Relaxed point defects in IrRuTe4 (P21/c)

Each is one defect in a periodic cell, named by the atoms that it adds and removes. Nearby atoms may have rearranged, and its site needn't be the most stable one. Unless it was free, the lattice is the bulk crystal's, which may come from another functional.

One interstitial H atom (HIr6Ru6Te24), relaxed in r2SCAN with the lattice free:
37
Lattice="6.4735 6.4824 0.0183 0.0071 -6.4824 6.4819 6.4399 -6.4558 -6.437" pbc="T T T"
Ru 9.646 -3.192 -6.391
Te 10.573 -0.786 -5.558
Te 7.416 -0.937 -4.151
Te 7.302 -7.294 -4.024
Te 8.843 -4.141 -3.995
Ir 6.44 -3.233 -3.174
Ru 9.692 0.039 -3.18
Te 5.577 -5.621 -2.356
Te 4.042 -2.367 -2.358
Te 10.496 -2.368 -2.336
Te 7.275 -8.841 -0.872
Te 8.861 -5.614 -0.781
Te 7.309 -2.384 -0.794
Te 8.86 0.861 -0.802
Te 7.33 4.094 -0.813
Ir 6.43 -6.453 0.034
Ru 3.222 -3.232 0.03
Ir 0.021 0.015 0.006
Ir 6.455 0.016 0.039
Ru 9.68 -3.217 0.06
Te 5.589 -10.529 0.885
Te 4.042 -7.311 0.888
Te 5.593 -4.067 0.886
Te 4.054 -0.844 0.879
Te 5.589 2.407 0.855
H 8.476 -8.523 1.227
Te 2.401 -4.088 2.412
Te 8.868 -4.073 2.449
Te 7.321 -0.824 2.446
Ir 6.459 3.236 3.237
Ru 3.221 -6.466 3.275
Ir 6.455 -3.23 3.281
Ru 3.237 -0.024 3.272
Te 5.627 -5.656 4.091
Te 4.055 -2.394 4.13
Te 5.59 0.858 4.121
Te 2.419 -5.612 5.654
